Relaxed structures from a DFT study of Fe at the coincidence interface of Cu(111) with β-Si3N4(0001)

They can include metastable forms and reference structures, such as a clean host or a free molecule. Learned potentials proposed many of the starting structures, and made any amorphous part.

A periodic cell (Cu107Fe, net moment 3 μB), relaxed in r2SCAN:
108
Lattice="10.727 0 0 0 10.727 0 0 0 10.727" pbc="T T T"
Cu 0.002 0 0
Cu 3.572 0 0
Fe 7.151 0 0
Cu 1.787 1.788 0
Cu 5.355 1.792 -0.001
Cu 8.945 1.792 0
Cu 0.003 3.579 0
Cu 3.572 3.579 0
Cu 7.151 3.576 0
Cu 1.787 5.363 0
Cu 5.363 5.363 0
Cu 8.938 5.363 0
Cu 0.003 7.148 0
Cu 3.572 7.148 0
Cu 7.151 7.151 0
Cu 1.787 8.938 0
Cu 5.356 8.934 0
Cu 8.946 8.934 0.001
Cu 1.787 -0.001 1.789
Cu 5.356 -0.001 1.793
Cu 8.947 -0.001 1.795
Cu 0.002 1.79 1.79
Cu 3.573 1.788 1.79
Cu 7.151 1.791 1.792
Cu 1.788 3.577 1.789
Cu 5.362 3.576 1.789
Cu 8.939 3.578 1.788
Cu 0 5.363 1.789
Cu 3.575 5.364 1.789
Cu 7.15 5.363 1.788
Cu 5.362 7.149 1.789
Cu 8.939 7.148 1.789
Cu 1.787 7.15 1.788
Cu 0.002 8.937 1.79
Cu 3.572 8.937 1.789
Cu 7.151 8.935 1.793
Cu 0.004 0 3.58
Cu 3.571 0 3.58
Cu 7.151 -0.001 3.577
Cu 1.787 1.789 3.577
Cu 5.362 1.789 3.578
Cu 8.94 1.789 3.578
Cu -0.001 3.577 3.576
Cu 3.575 3.576 3.576
Cu 7.151 3.578 3.578
Cu 1.787 5.364 3.576
Cu 5.363 5.363 3.576
Cu 8.939 5.363 3.577
Cu 7.15 7.148 3.579
Cu -0.001 7.15 3.576
Cu 3.575 7.15 3.576
Cu 1.788 8.937 3.577
Cu 5.362 8.938 3.578
Cu 8.939 8.938 3.578
Cu 1.787 0 5.364
Cu 5.362 0 5.364
Cu 8.94 -0.001 5.363
Cu -0.001 1.789 5.363
Cu 3.575 1.789 5.363
Cu 7.151 1.788 5.363
Cu 1.787 3.577 5.363
Cu 5.363 3.576 5.363
Cu 8.939 3.577 5.364
Cu -0.001 5.364 5.364
Cu 3.575 5.363 5.364
Cu 7.151 5.363 5.364
Cu 1.788 7.15 5.364
Cu 5.362 7.15 5.363
Cu 8.939 7.151 5.364
Cu 0 8.937 5.364
Cu 3.575 8.938 5.364
Cu 7.151 8.938 5.364
Cu 0.003 0 7.147
Cu 3.571 0 7.147
Cu 7.151 0 7.15
Cu 1.787 1.79 7.15
Cu 5.362 1.789 7.149
Cu 8.94 1.789 7.149
Cu 7.151 3.579 7.148
Cu 7.151 7.148 7.149
Cu 5.362 8.938 7.149
Cu 8.94 8.938 7.149
Cu -0.001 3.577 7.151
Cu 3.575 3.576 7.151
Cu 1.788 5.363 7.151
Cu 5.363 5.363 7.151
Cu 8.938 5.364 7.151
Cu 0 7.15 7.151
Cu 3.575 7.15 7.151
Cu 1.788 8.938 7.15
Cu 1.788 0 8.938
Cu 5.355 0 8.932
Cu 8.945 0 8.934
Cu 0.002 1.79 8.938
Cu 3.572 1.79 8.937
Cu 7.15 1.792 8.934
Cu 1.788 3.576 8.939
Cu 5.362 3.578 8.938
Cu 8.939 3.577 8.938
Cu 0 5.363 8.938
Cu 3.575 5.363 8.938
Cu 7.151 5.364 8.94
Cu 1.787 7.15 8.938
Cu 5.362 7.149 8.939
Cu 8.94 7.15 8.938
Cu 0.002 8.938 8.938
Cu 3.572 8.937 8.938
Cu 7.151 8.936 8.935

A periodic cell (Cu108Fe, net moment 3.1 μB), relaxed in r2SCAN:
109
Lattice="10.727 0 0 0 10.727 0 0 0 10.727" pbc="T T T"
Cu 5.399 1.782 -0.001
Cu 8.905 1.784 -0.001
Cu 7.151 3.577 -0.001
Cu 3.82 3.703 0
Cu 10.488 3.704 -0.001
Cu 1.79 5.322 0
Cu 5.433 5.416 -0.001
Cu 8.871 5.415 -0.001
Cu 7.153 7.122 -0.001
Cu 10.725 7.131 -0.001
Cu 10.422 10.577 0
Cu 0.068 1.766 1.718
Cu 3.509 1.762 1.719
Cu 7.152 1.779 1.797
Cu 5.393 3.563 1.823
Cu 8.911 3.564 1.822
Cu 3.604 5.382 1.815
Cu 7.152 5.352 1.816
Cu 10.7 5.38 1.816
Cu 1.788 7.133 1.79
Cu 5.38 7.136 1.813
Cu 8.925 7.136 1.814
Cu 3.601 8.9 1.812
Cu 7.153 8.917 1.818
Cu 10.702 8.902 1.813
Cu 5.408 10.713 1.835
Cu 8.896 10.713 1.835
Cu 1.789 3.702 2.029
Cu 1.788 10.577 2.092
Cu 1.788 1.782 3.61
Cu 5.357 1.779 3.568
Cu 8.947 1.78 3.568
Cu 3.611 3.563 3.603
Cu 7.152 3.554 3.591
Cu 10.694 3.564 3.605
Cu 5.38 5.347 3.591
Cu 8.924 5.347 3.591
Cu 1.789 5.415 3.643
Cu 3.603 7.136 3.591
Cu 7.152 7.133 3.593
Cu 10.701 7.135 3.591
Cu 5.382 8.922 3.592
Cu 8.923 8.922 3.593
Cu 3.624 10.713 3.619
Cu 7.152 10.724 3.598
Cu 10.68 10.713 3.619
Cu 1.788 8.839 3.661
Cu 3.585 1.779 5.362
Cu 7.153 1.78 5.363
Cu 10.719 1.78 5.363
Cu 1.788 3.577 5.362
Cu 5.38 3.554 5.362
Cu 8.924 3.554 5.363
Cu 7.152 5.341 5.362
Cu 3.604 5.352 5.362
Cu 10.7 5.352 5.363
Cu 1.789 7.122 5.362
Cu 5.382 7.133 5.362
Cu 8.922 7.132 5.363
Cu 3.607 8.917 5.362
Cu 7.152 8.925 5.362
Cu 10.697 8.917 5.363
Cu 1.788 10.699 5.363
Cu 5.388 10.725 5.362
Cu 8.917 10.725 5.363
Cu 1.789 1.784 7.115
Cu 3.611 3.563 7.121
Cu 7.152 3.554 7.134
Cu 10.693 3.563 7.121
Cu 5.38 5.346 7.134
Cu 8.925 5.346 7.135
Cu 1.79 5.415 7.081
Cu 3.603 7.135 7.134
Cu 7.153 7.132 7.132
Cu 10.702 7.135 7.134
Cu 1.788 8.838 7.065
Cu 5.383 8.922 7.132
Cu 8.922 8.922 7.133
Cu 3.625 10.713 7.105
Cu 7.153 10.725 7.127
Cu 10.68 10.713 7.106
Cu 5.358 1.78 7.156
Cu 8.947 1.78 7.157
Cu 1.79 10.578 8.631
Cu 1.788 3.703 8.695
Cu 7.152 1.78 8.928
Cu 5.394 3.564 8.903
Cu 8.912 3.563 8.904
Cu 3.604 5.379 8.91
Cu 7.152 5.352 8.91
Cu 10.701 5.38 8.91
Cu 1.789 7.131 8.936
Cu 5.38 7.135 8.911
Cu 8.925 7.135 8.911
Cu 3.602 8.9 8.91
Cu 7.152 8.917 8.906
Cu 10.703 8.9 8.912
Cu 5.409 10.713 8.889
Cu 8.897 10.714 8.89
Cu 0.069 1.764 9.008
Cu 3.51 1.766 9.005
Fe 1.79 0.644 10.725
Cu 1.791 2.772 10.725
Cu 3.58 7.134 10.725
Cu 5.451 8.839 10.725
Cu 8.856 8.838 10.726
Cu 1.788 8.922 10.725
Cu 3.882 10.575 10.724
Cu 7.153 10.7 10.726

A periodic cell (Cu59FeN32Si24, net moment 2.8 μB), relaxed in r2SCAN with the first 23 atoms held:
116
Lattice="7.5849 0 0 -3.7924 6.5687 0 0 0 25.8632" pbc="T T T"
N 2.398 0.211 22.353
N 6.218 1.977 22.353
Si 0.215 2.674 22.405
N 0.006 4.386 22.438
N 2.779 4.402 22.353
Si -1.581 5.061 22.405
Si 1.384 5.423 22.405
Si 2.376 1.151 23.797
Si 5.415 1.488 23.797
N 1.024 2.183 23.835
N 3.799 2.197 23.798
Si 3.604 3.951 23.797
N -2.411 4.607 23.835
N 1.406 6.37 23.835
Cu 0.073 2.855 25.473
Cu -1.353 5.094 25.473
Cu 1.299 5.21 25.473
Cu 3.699 0.677 25.832
Cu 5.165 2.87 25.832
Cu 2.532 3.043 25.832
Cu 1.276 0.68 25.851
Cu 6.373 0.77 25.851
Cu 3.747 5.14 25.851
Cu 0.008 4.391 1.669
Cu 1.269 2.214 1.949
Cu -2.505 4.387 1.948
Cu 0.007 0.011 2.008
Cu 5.055 0.001 1.951
Cu -1.213 2.22 1.968
Cu 3.801 2.202 1.984
Cu 2.499 4.418 1.967
Cu -1.261 6.534 1.968
Cu 0.012 1.484 4.029
Cu 2.53 1.468 4.013
Cu 5.073 1.476 4.016
Cu -1.24 3.681 3.982
Cu 1.25 3.677 3.979
Cu 3.797 3.676 4.013
Cu -2.518 5.85 4.03
Cu 0.009 5.835 3.985
Cu 2.526 5.857 4.032
Cu 3.801 0.745 6.066
Cu 1.268 0.753 6.083
Cu 6.33 0.753 6.084
Cu 0.004 2.949 6.078
Cu 2.526 2.945 6.053
Cu 5.069 2.95 6.063
Cu -1.254 5.131 6.08
Cu 1.264 5.129 6.08
Cu 3.8 5.136 6.081
Cu 5.07 0.032 8.135
Cu -1.267 2.211 8.148
Cu 1.269 2.214 8.129
Cu 3.794 2.219 8.109
Cu -2.53 4.415 8.133
Cu 0.001 4.406 8.143
Cu 2.544 4.406 8.135
Cu 0.006 0.029 8.156
Cu 2.528 0.037 8.15
Cu -0.009 1.526 10.224
Cu 2.536 1.518 10.205
Cu 5.036 1.487 10.216
Cu -1.262 3.7 10.172
Cu 1.26 3.686 10.163
Cu 3.808 3.666 10.201
Cu 2.528 5.848 10.227
Cu -2.505 5.88 10.233
Cu 0.019 5.861 10.17
Cu 3.773 0.667 12.238
Cu 1.197 0.891 12.241
Cu 2.455 3.004 12.238
Cu 5.141 3.013 12.244
Cu 3.938 5.14 12.234
Fe 6.258 0.672 12.265
N -0.001 4.381 13.489
N 2.432 0.155 13.642
Si 0.287 2.657 13.605
N 2.71 4.416 13.648
Si -1.64 5.006 13.601
Si 1.348 5.497 13.614
N 6.234 2.02 13.65
N 3.785 2.202 14.984
Si 2.412 1.142 15.067
Si 5.374 1.526 15.088
N 1.022 2.174 15.115
Si 3.571 3.923 15.07
N -2.422 4.599 15.116
N 1.386 6.379 15.13
N 2.393 0.224 16.546
N 0 4.383 16.521
N 2.786 4.397 16.55
N 6.198 1.971 16.55
Si 0.198 2.669 16.554
Si -1.584 5.071 16.553
Si 1.385 5.414 16.561
Si 2.407 1.166 17.999
Si 5.378 1.51 18.005
N 1.004 2.179 18.01
N 3.794 2.196 17.986
Si 3.596 3.912 18.001
N -2.409 4.62 18.011
N 1.41 6.357 18.016
N 2.388 0.224 19.456
N 6.207 1.964 19.458
Si 0.203 2.671 19.47
N 0.004 4.386 19.47
N 2.792 4.401 19.458
Si -1.581 5.07 19.469
Si 1.388 5.415 19.473
Si 2.407 1.169 20.908
Si 5.381 1.506 20.91
N 1.008 2.185 20.923
N 3.797 2.196 20.929
Si 3.603 3.913 20.909
N -2.403 4.617 20.924
N 1.409 6.356 20.925

A periodic cell (Cu59FeN32Si24, net moment 3.1 μB), relaxed in r2SCAN with the first 23 atoms held:
116
Lattice="7.5849 0 0 -3.7924 6.5687 0 0 0 25.8632" pbc="T T T"
N 2.398 0.211 22.353
N 6.218 1.977 22.353
Si 0.215 2.674 22.405
N 0.006 4.386 22.438
N 2.779 4.402 22.353
Si -1.581 5.061 22.405
Si 1.384 5.423 22.405
Si 2.376 1.151 23.797
Si 5.415 1.488 23.797
N 1.024 2.183 23.835
N 3.799 2.197 23.798
Si 3.604 3.951 23.797
N -2.411 4.607 23.835
N 1.406 6.37 23.835
Cu 0.073 2.855 25.473
Cu -1.353 5.094 25.473
Cu 1.299 5.21 25.473
Cu 3.699 0.677 25.832
Cu 5.165 2.87 25.832
Cu 2.532 3.043 25.832
Cu 1.276 0.68 25.851
Cu 6.373 0.77 25.851
Cu 3.747 5.14 25.851
Cu 0.011 4.386 1.669
Cu 1.272 2.209 1.95
Cu -2.503 4.383 1.948
Cu 1.265 6.565 1.95
Cu 0.009 0.008 2.008
Cu -1.211 2.215 1.967
Cu 3.802 2.197 1.983
Cu 2.502 4.413 1.968
Cu -1.258 6.529 1.968
Cu 0.015 1.477 4.032
Cu 2.533 1.461 4.016
Cu 5.077 1.469 4.016
Cu -1.237 3.672 3.98
Cu 1.254 3.668 3.98
Cu 3.799 3.668 4.013
Cu -2.516 5.842 4.03
Cu 0.014 5.826 3.982
Cu 2.529 5.85 4.03
Cu 1.27 0.741 6.085
Cu 3.806 0.732 6.061
Cu 6.335 0.741 6.085
Cu 0.01 2.937 6.081
Cu 2.53 2.934 6.06
Cu 5.074 2.938 6.063
Cu -1.248 5.118 6.068
Cu 1.271 5.116 6.08
Cu 3.801 5.125 6.081
Cu 2.533 0.018 8.135
Cu 5.076 0.015 8.134
Cu 1.272 2.197 8.135
Cu 3.803 2.2 8.106
Cu -2.52 4.403 8.125
Cu 0.009 4.395 8.135
Cu 2.547 4.393 8.148
Cu 0.006 0.013 8.165
Cu -1.259 2.194 8.154
Cu -0.004 1.499 10.249
Cu 2.544 1.489 10.194
Cu 5.041 1.468 10.21
Cu -1.248 3.683 10.163
Cu 1.257 3.667 10.171
Cu 3.832 3.653 10.19
Cu 0.017 5.846 10.161
Cu 2.526 5.825 10.248
Cu -2.493 5.869 10.222
Cu 6.25 0.604 12.242
Cu 3.794 0.654 12.238
Cu 1.205 0.867 12.246
Fe 2.501 3.025 12.226
Cu 5.168 2.963 12.241
Cu 3.991 5.126 12.227
N 0.006 4.391 13.499
Si 0.287 2.663 13.622
N 2.704 4.388 13.636
Si -1.627 5.018 13.608
Si 1.353 5.51 13.6
N 2.443 0.165 13.654
N 6.259 2.031 13.651
N 3.8 2.2 14.984
Si 2.422 1.148 15.081
Si 5.403 1.531 15.071
N 1.035 2.18 15.128
Si 3.578 3.917 15.073
N -2.425 4.612 15.114
N 1.41 6.381 15.117
N 0.003 4.388 16.518
N 2.787 4.396 16.546
N 2.401 0.226 16.553
N 6.204 1.974 16.55
Si 0.204 2.673 16.56
Si -1.582 5.074 16.554
Si 1.389 5.418 16.553
Si 2.411 1.169 18.004
Si 5.382 1.512 18.002
N 1.008 2.182 18.015
N 3.797 2.199 17.986
Si 3.598 3.914 18
N -2.409 4.623 18.01
N 1.414 6.359 18.011
N 2.39 0.225 19.458
N 6.208 1.965 19.457
Si 0.204 2.673 19.472
N 0.004 4.387 19.468
N 2.793 4.402 19.456
Si -1.58 5.071 19.47
Si 1.389 5.417 19.47
Si 2.408 1.17 20.91
Si 5.382 1.507 20.909
N 1.009 2.186 20.924
N 3.798 2.197 20.929
Si 3.603 3.914 20.908
N -2.403 4.618 20.923
N 1.409 6.356 20.924

A periodic cell (Cu59FeN32Si24, net moment 2.9 μB), relaxed in r2SCAN with the first 23 atoms held:
116
Lattice="7.5849 0 0 -3.7924 6.5687 0 0 0 25.8632" pbc="T T T"
N 2.398 0.211 22.353
N 6.218 1.977 22.353
Si 0.215 2.674 22.405
N 0.006 4.386 22.438
N 2.779 4.402 22.353
Si -1.581 5.061 22.405
Si 1.384 5.423 22.405
Si 2.376 1.151 23.797
Si 5.415 1.488 23.797
N 1.024 2.183 23.835
N 3.799 2.197 23.798
Si 3.604 3.951 23.797
N -2.411 4.607 23.835
N 1.406 6.37 23.835
Cu 0.073 2.855 25.473
Cu -1.353 5.094 25.473
Cu 1.299 5.21 25.473
Cu 3.699 0.677 25.832
Cu 5.165 2.87 25.832
Cu 2.532 3.043 25.832
Cu 1.276 0.68 25.851
Cu 6.373 0.77 25.851
Cu 3.747 5.14 25.851
Cu 0 4.388 1.671
Cu 1.258 2.212 1.948
Cu 0 0.008 2.009
Cu -1.224 2.216 1.971
Cu 3.793 2.199 1.985
Cu -2.516 4.383 1.951
Cu 2.491 4.415 1.967
Cu -1.268 6.53 1.967
Cu 1.254 6.566 1.951
Cu -0.006 1.479 4.031
Cu 2.511 1.464 4.01
Cu 5.056 1.47 4.019
Cu -1.259 3.675 3.985
Cu 1.233 3.672 3.981
Cu 3.779 3.671 4.018
Cu -2.535 5.844 4.032
Cu -0.007 5.83 3.987
Cu 2.509 5.852 4.031
Cu 1.242 0.746 6.08
Cu 3.774 0.739 6.063
Cu 6.305 0.744 6.088
Cu -0.02 2.94 6.082
Cu 2.5 2.938 6.059
Cu 5.045 2.941 6.068
Cu -1.279 5.122 6.081
Cu 1.241 5.122 6.084
Cu 3.774 5.129 6.085
Cu 2.492 0.03 8.144
Cu 5.031 0.025 8.136
Cu 1.236 2.203 8.132
Cu 3.762 2.211 8.114
Cu -0.03 4.396 8.142
Cu 5.023 4.403 8.136
Cu 7.558 0.02 8.163
Cu 6.289 2.199 8.154
Cu 2.511 4.397 8.154
Cu -0.046 1.491 10.241
Cu 2.499 1.505 10.212
Cu 4.993 1.478 10.213
Cu 3.777 3.648 10.223
Cu -1.302 3.677 10.171
Cu 1.2 3.655 10.178
Cu -0.054 5.842 10.162
Cu -2.548 5.863 10.225
Fe 2.451 5.828 10.268
Cu 3.781 0.634 12.237
Cu 6.234 0.623 12.248
Cu 1.179 0.869 12.243
Cu 2.421 2.99 12.243
Cu 3.958 5.104 12.244
Cu 5.15 2.968 12.255
N 0.009 4.394 13.492
N 2.427 0.16 13.642
Si 0.288 2.669 13.616
N 2.718 4.392 13.649
Si -1.629 5.011 13.612
Si 1.374 5.492 13.606
N 6.256 2.038 13.654
N 3.804 2.194 14.983
Si 2.423 1.146 15.069
Si 5.403 1.529 15.073
N 1.038 2.183 15.119
Si 3.582 3.912 15.072
N -2.416 4.601 15.12
N 1.41 6.379 15.114
N 2.401 0.225 16.547
N 0.009 4.387 16.519
N 2.793 4.394 16.549
N 6.21 1.97 16.551
Si 0.208 2.672 16.555
Si -1.576 5.073 16.555
Si 1.396 5.416 16.552
Si 2.415 1.167 18
Si 5.386 1.51 18.001
N 1.012 2.181 18.012
N 3.801 2.197 17.986
Si 3.602 3.912 18
N -2.403 4.621 18.012
N 1.417 6.357 18.01
N 2.393 0.225 19.456
N 6.212 1.963 19.457
Si 0.207 2.671 19.47
N 0.007 4.386 19.47
N 2.796 4.401 19.457
Si -1.577 5.07 19.47
Si 1.392 5.416 19.468
Si 2.409 1.169 20.908
Si 5.383 1.506 20.908
N 1.01 2.185 20.925
N 3.799 2.197 20.93
Si 3.605 3.914 20.908
N -2.401 4.617 20.924
N 1.411 6.356 20.924

A periodic cell (Cu59FeN32Si24, net moment 3 μB), relaxed in r2SCAN with the first 23 atoms held:
116
Lattice="7.5849 0 0 -3.7924 6.5687 0 0 0 25.8632" pbc="T T T"
N 2.398 0.211 22.353
N 6.218 1.977 22.353
Si 0.215 2.674 22.405
N 0.006 4.386 22.438
N 2.779 4.402 22.353
Si -1.581 5.061 22.405
Si 1.384 5.423 22.405
Si 2.376 1.151 23.797
Si 5.415 1.488 23.797
N 1.024 2.183 23.835
N 3.799 2.197 23.798
Si 3.604 3.951 23.797
N -2.411 4.607 23.835
N 1.406 6.37 23.835
Cu 0.073 2.855 25.473
Cu -1.353 5.094 25.473
Cu 1.299 5.21 25.473
Cu 3.699 0.677 25.832
Cu 5.165 2.87 25.832
Cu 2.532 3.043 25.832
Cu 1.276 0.68 25.851
Cu 6.373 0.77 25.851
Cu 3.747 5.14 25.851
Cu 0.003 4.389 1.67
Cu 1.262 2.213 1.949
Cu -2.514 4.386 1.95
Cu 0.003 0.01 2.01
Cu 5.048 0 1.952
Cu -1.22 2.216 1.97
Cu 3.795 2.2 1.985
Cu 2.492 4.417 1.968
Cu -1.266 6.532 1.969
Cu 0 1.483 4.034
Cu 2.517 1.467 4.016
Cu 5.061 1.475 4.019
Cu -1.253 3.679 3.978
Cu 1.239 3.674 3.982
Cu 3.782 3.674 4.016
Cu -2.531 5.848 4.034
Cu -0.002 5.833 3.988
Cu 2.514 5.856 4.033
Cu 1.248 0.75 6.089
Cu 3.783 0.741 6.065
Cu 6.313 0.75 6.091
Cu -0.015 2.948 6.077
Cu 2.507 2.942 6.065
Cu 5.053 2.948 6.063
Cu -1.272 5.126 6.075
Cu 1.25 5.125 6.083
Cu 3.78 5.134 6.088
Cu 2.501 0.03 8.147
Cu 5.047 0.026 8.139
Cu 1.236 2.213 8.134
Cu 3.78 2.213 8.112
Cu -0.024 4.406 8.139
Cu 5.033 4.413 8.133
Cu 7.564 0.025 8.172
Cu 6.297 2.207 8.155
Cu 2.521 4.404 8.154
Cu -0.041 1.512 10.25
Fe 2.505 1.518 10.206
Cu 5.02 1.474 10.217
Cu -1.286 3.697 10.175
Cu 1.217 3.687 10.166
Cu 3.796 3.66 10.212
Cu 2.496 5.836 10.248
Cu -2.53 5.871 10.246
Cu -0.013 5.854 10.167
Cu 3.772 0.652 12.238
Cu 2.433 2.995 12.228
Cu 3.938 5.115 12.249
Cu 6.229 0.61 12.25
Cu 1.179 0.874 12.255
Cu 5.135 2.975 12.251
N 0.008 4.395 13.485
N 2.423 0.154 13.646
N 6.251 2.043 13.648
Si 0.284 2.671 13.617
Si -1.632 5.005 13.607
Si 1.372 5.493 13.61
N 2.709 4.389 13.654
N 3.801 2.193 14.982
Si 2.421 1.145 15.07
Si 5.401 1.53 15.072
N 1.036 2.183 15.118
Si 3.577 3.911 15.072
N -2.418 4.598 15.117
N 1.408 6.38 15.117
N 2.398 0.224 16.547
N 6.208 1.971 16.549
N 0.007 4.387 16.517
N 2.792 4.393 16.549
Si 0.206 2.672 16.555
Si -1.579 5.071 16.553
Si 1.395 5.416 16.553
Si 2.413 1.167 18
Si 5.385 1.51 18
N 1.01 2.181 18.012
N 3.8 2.196 17.986
Si 3.601 3.912 18.001
N -2.404 4.62 18.011
N 1.416 6.357 18.011
N 2.392 0.224 19.456
N 6.211 1.963 19.457
Si 0.206 2.671 19.47
N 0.007 4.386 19.469
N 2.795 4.401 19.457
Si -1.578 5.07 19.469
Si 1.392 5.416 19.469
Si 2.409 1.169 20.908
Si 5.383 1.506 20.908
N 1.01 2.185 20.924
N 3.799 2.196 20.929
Si 3.605 3.914 20.909
N -2.401 4.617 20.924
N 1.411 6.356 20.924

A periodic cell (Cu59FeN32Si24, net moment 3.2 μB), relaxed in r2SCAN with the first 23 atoms held:
116
Lattice="7.5849 0 0 -3.7924 6.5687 0 0 0 25.8632" pbc="T T T"
N 2.398 0.211 22.353
N 6.218 1.977 22.353
Si 0.215 2.674 22.405
N 0.006 4.386 22.438
N 2.779 4.402 22.353
Si -1.581 5.061 22.405
Si 1.384 5.423 22.405
Si 2.376 1.151 23.797
Si 5.415 1.488 23.797
N 1.024 2.183 23.835
N 3.799 2.197 23.798
Si 3.604 3.951 23.797
N -2.411 4.607 23.835
N 1.406 6.37 23.835
Cu 0.073 2.855 25.473
Cu -1.353 5.094 25.473
Cu 1.299 5.21 25.473
Cu 3.699 0.677 25.832
Cu 5.165 2.87 25.832
Cu 2.532 3.043 25.832
Cu 1.276 0.68 25.851
Cu 6.373 0.77 25.851
Cu 3.747 5.14 25.851
Cu 0.005 4.382 1.67
Cu 0.004 0.005 2.009
Cu -1.218 2.211 1.972
Cu 1.265 2.206 1.95
Cu 3.797 2.193 1.985
Cu -2.51 4.378 1.95
Cu 2.497 4.41 1.97
Cu -1.264 6.525 1.968
Cu 1.259 6.56 1.95
Cu 0.005 1.468 4.034
Cu 2.522 1.453 4.018
Cu 5.064 1.458 4.017
Cu -1.249 3.665 3.987
Cu 1.243 3.66 3.983
Cu 3.788 3.659 4.018
Cu -2.525 5.832 4.03
Cu 0.001 5.818 3.986
Cu 2.518 5.842 4.032
Cu 1.256 0.728 6.085
Cu 3.79 0.722 6.067
Cu 6.319 0.728 6.086
Cu -0.006 2.925 6.084
Cu 2.514 2.924 6.067
Cu 5.057 2.925 6.065
Cu -1.263 5.107 6.084
Cu 1.255 5.106 6.083
Cu 3.787 5.112 6.084
Cu 2.512 0.004 8.149
Cu 5.053 0.002 8.138
Cu 1.253 2.184 8.145
Cu 3.78 2.19 8.117
Cu 6.302 2.177 8.146
Cu 5.042 4.384 8.131
Cu -0.003 4.371 8.154
Cu 2.522 4.377 8.166
Cu 3.782 6.564 8.156
Cu -0.052 1.457 10.226
Cu 2.517 1.482 10.207
Cu 5.005 1.459 10.217
Cu 3.784 3.642 10.216
Cu -1.3 3.654 10.166
Cu -2.518 5.842 10.237
Cu -0.01 5.835 10.171
Cu 2.5 5.825 10.239
Fe 1.203 3.632 10.276
Cu 3.78 0.638 12.242
Cu 6.235 0.604 12.244
Cu 1.18 0.889 12.233
Cu 5.143 2.975 12.247
Cu 3.942 5.12 12.243
Cu 2.491 2.961 12.293
N 0.002 4.394 13.474
N 2.421 0.163 13.641
N 6.245 2.037 13.645
Si 0.278 2.665 13.606
Si -1.638 5.015 13.602
Si 1.362 5.495 13.614
N 2.713 4.411 13.66
N 3.794 2.202 14.978
Si 2.415 1.149 15.068
Si 5.394 1.534 15.07
N 1.029 2.186 15.113
Si 3.578 3.922 15.077
N -2.417 4.603 15.115
N 1.397 6.385 15.118
N 2.396 0.229 16.545
N 6.204 1.974 16.547
N 0.006 4.39 16.515
Si 0.202 2.675 16.552
N 2.791 4.401 16.552
Si -1.579 5.076 16.552
Si 1.391 5.42 16.555
Si 2.41 1.17 17.999
Si 5.382 1.514 18
N 1.007 2.184 18.009
N 3.797 2.2 17.984
Si 3.6 3.916 18.002
N -2.405 4.623 18.009
N 1.413 6.361 18.012
N 2.39 0.227 19.455
N 6.209 1.966 19.456
Si 0.205 2.674 19.469
N 0.006 4.388 19.468
N 2.795 4.404 19.457
Si -1.579 5.073 19.468
Si 1.391 5.418 19.47
Si 2.408 1.17 20.908
Si 5.383 1.507 20.909
N 1.009 2.186 20.923
N 3.798 2.198 20.929
Si 3.604 3.915 20.909
N -2.401 4.619 20.923
N 1.41 6.357 20.924

A periodic cell (Cu60FeN32Si24, net moment 2.9 μB), relaxed in r2SCAN with the first 23 atoms held:
117
Lattice="7.5849 0 0 -3.7924 6.5687 0 0 0 25.8632" pbc="T T T"
N 2.398 0.211 22.353
N 6.218 1.977 22.353
Si 0.215 2.674 22.405
N 0.006 4.386 22.438
N 2.779 4.402 22.353
Si -1.581 5.061 22.405
Si 1.384 5.423 22.405
Si 2.376 1.151 23.797
Si 5.415 1.488 23.797
N 1.024 2.183 23.835
N 3.799 2.197 23.798
Si 3.604 3.951 23.797
N -2.411 4.607 23.835
N 1.406 6.37 23.835
Cu 0.073 2.855 25.473
Cu -1.353 5.094 25.473
Cu 1.299 5.21 25.473
Cu 3.699 0.677 25.832
Cu 5.165 2.87 25.832
Cu 2.532 3.043 25.832
Cu 1.276 0.68 25.851
Cu 6.373 0.77 25.851
Cu 3.747 5.14 25.851
Cu 0.006 4.386 1.66
Cu -1.213 2.217 1.947
Cu 1.266 2.211 1.926
Cu -2.508 4.382 1.927
Cu 2.494 4.417 1.945
Cu -1.264 6.526 1.945
Cu 1.259 6.566 1.928
Cu 0.006 0.007 1.99
Cu 3.798 2.197 1.968
Cu -1.247 3.672 3.944
Cu 1.247 3.667 3.941
Cu 0.004 5.828 3.944
Cu 0.007 1.478 3.986
Cu 2.524 1.461 3.979
Cu 5.068 1.469 3.98
Cu 3.79 3.668 3.978
Cu -2.522 5.841 3.986
Cu 2.52 5.85 3.985
Cu 1.252 0.737 6.019
Cu 3.794 0.738 6.015
Cu 6.328 0.736 6.021
Cu -0.002 2.933 6.011
Cu 2.523 2.931 6.014
Cu 5.057 2.935 6.015
Cu -1.265 5.122 6.011
Cu 1.263 5.119 6.011
Cu 3.793 5.132 6.019
Cu 1.255 2.179 8.049
Cu -0.005 4.393 8.019
Cu 5.034 4.41 8.049
Cu -0.005 0.013 8.123
Cu 2.497 0.033 8.054
Cu 5.077 0.021 8.052
Cu 3.789 2.201 8.084
Cu 6.313 2.171 8.059
Cu 2.554 4.404 8.056
Cu -1.308 3.637 9.982
Cu 1.298 3.648 9.979
Cu -0.017 5.902 9.979
Cu -0.026 1.495 10.21
Cu 2.522 1.502 10.172
Cu 5.024 1.465 10.177
Cu 3.807 3.649 10.174
Cu 2.511 5.826 10.21
Cu -2.512 5.862 10.208
Fe -0.005 4.4 11.8
Cu 3.761 0.549 12.187
Cu 6.229 0.605 12.228
Cu 1.185 0.886 12.228
Cu 5.244 3.014 12.189
Cu 2.363 3.055 12.186
Cu 3.952 5.117 12.229
N 2.399 0.179 13.661
N 6.244 2.007 13.662
Si 0.274 2.628 13.684
N 2.741 4.415 13.663
Si -1.661 5.038 13.683
Si 1.398 5.507 13.684
N 0.004 4.392 13.77
N 3.796 2.199 15.014
Si 2.43 1.144 15.098
Si 5.394 1.545 15.098
Si 3.565 3.909 15.098
N 1.039 2.165 15.165
N -2.441 4.605 15.165
N 1.414 6.399 15.166
N 2.409 0.219 16.571
N 6.205 1.989 16.572
Si 0.207 2.676 16.591
N 0.004 4.389 16.565
N 2.775 4.39 16.572
Si -1.581 5.07 16.59
Si 1.387 5.421 16.591
Si 2.416 1.165 18.019
Si 5.383 1.519 18.019
N 1.012 2.176 18.035
N 3.797 2.198 18.003
Si 3.593 3.912 18.019
N -2.415 4.622 18.035
N 1.417 6.367 18.036
N 2.395 0.222 19.47
N 6.21 1.971 19.47
Si 0.207 2.674 19.486
N 0.005 4.387 19.484
N 2.788 4.401 19.47
Si -1.579 5.07 19.485
Si 1.388 5.419 19.486
Si 2.41 1.17 20.916
Si 5.381 1.509 20.916
N 1.013 2.185 20.931
N 3.798 2.197 20.934
Si 3.603 3.912 20.916
N -2.405 4.615 20.931
N 1.409 6.36 20.932
